Relaxed structures from a DFT study of the hcp Ru(0001) / 12.3 Si atoms per nm² / hcp Ru(0001) junction

They can include metastable forms and reference structures, such as a clean host or a free molecule. Learned potentials proposed many of the starting structures, and made any amorphous part.

One of the parted halves (Ru48Si6), relaxed in r2SCAN with the first 18 atoms held:
54
Lattice="8.1127 0 0 -4.0563 7.0258 0 0 0 35" pbc="T T F"
Ru 0 1.561 6.5
Ru 2.704 1.561 6.5
Ru 5.408 1.561 6.5
Ru -1.352 3.903 6.5
Ru 1.352 3.903 6.5
Ru 4.056 3.903 6.5
Ru -2.704 6.245 6.5
Ru 0 6.245 6.5
Ru 2.704 6.245 6.5
Ru 0 0 8.631
Ru 2.704 0 8.631
Ru 5.408 0 8.631
Ru -1.352 2.342 8.631
Ru 1.352 2.342 8.631
Ru 4.056 2.342 8.631
Ru -2.704 4.684 8.631
Ru 0 4.684 8.631
Ru 2.704 4.684 8.631
Ru -1.352 3.882 10.748
Ru 1.352 3.882 10.748
Ru 4.056 3.882 10.748
Ru -2.704 6.252 10.739
Ru 0 6.252 10.739
Ru 2.704 6.252 10.738
Ru 0 1.564 10.764
Ru 2.704 1.564 10.764
Ru 5.408 1.564 10.765
Ru 0 4.666 12.824
Ru 2.704 4.666 12.824
Ru 5.408 4.665 12.823
Ru -0.001 0.02 12.871
Ru 2.704 0.02 12.871
Ru 5.408 0.02 12.871
Ru 1.352 2.309 12.97
Ru 4.056 2.309 12.969
Ru 6.76 2.309 12.969
Ru -2.705 6.199 14.918
Ru -0.001 6.2 14.918
Ru 2.704 6.199 14.918
Ru -1.352 3.943 14.958
Ru 1.352 3.943 14.958
Ru 4.056 3.943 14.958
Ru 0 1.521 15.244
Ru 2.703 1.521 15.238
Ru 5.407 1.521 15.248
Si -1.354 6.682 16.921
Si 1.352 6.681 16.921
Si 4.057 6.681 16.921
Si -1.35 2.669 17.003
Si 1.351 2.668 17.004
Si 4.053 2.668 17.003
Ru -2.705 4.693 17.156
Ru 0 4.696 17.155
Ru 2.704 4.695 17.156

One of the parted halves (Ru44Si), relaxed in r2SCAN with the first 18 atoms held:
45
Lattice="8.1127 0 0 -4.0563 7.0258 0 0 0 35" pbc="T T F"
Ru 1.358 1.575 25.537
Ru 4.063 1.575 25.537
Ru 6.767 1.575 25.537
Ru 0.006 3.917 25.537
Ru 2.71 3.917 25.537
Ru 5.415 3.917 25.537
Ru -1.346 6.259 25.537
Ru 1.358 6.259 25.537
Ru 4.063 6.259 25.537
Ru 1.358 0.014 27.668
Ru 4.063 0.014 27.668
Ru 6.767 0.014 27.668
Ru 0.006 2.356 27.668
Ru 2.71 2.356 27.668
Ru 5.415 2.356 27.668
Ru -1.346 4.698 27.668
Ru 1.358 4.698 27.668
Ru 4.063 4.698 27.668
Ru 4.077 0.05 19.194
Ru 6.767 0.017 19.184
Ru 1.342 0.051 19.193
Ru 0.026 2.323 19.195
Ru 5.394 2.323 19.195
Ru 2.71 2.353 19.198
Ru 1.406 4.698 19.193
Ru 4.014 4.698 19.192
Si -1.346 4.694 19.264
Ru 1.351 1.572 21.24
Ru 4.07 1.572 21.24
Ru 2.71 3.925 21.239
Ru 6.767 1.574 21.26
Ru 0.012 3.915 21.3
Ru 5.409 3.915 21.3
Ru -1.346 6.264 21.299
Ru 1.358 6.26 21.259
Ru 4.062 6.26 21.259
Ru 1.353 0.019 23.416
Ru 4.067 0.019 23.417
Ru 6.767 0.013 23.403
Ru 0.008 2.349 23.418
Ru 5.412 2.349 23.418
Ru 2.71 2.356 23.391
Ru -1.346 4.698 23.395
Ru 1.364 4.699 23.418
Ru 4.056 4.7 23.418
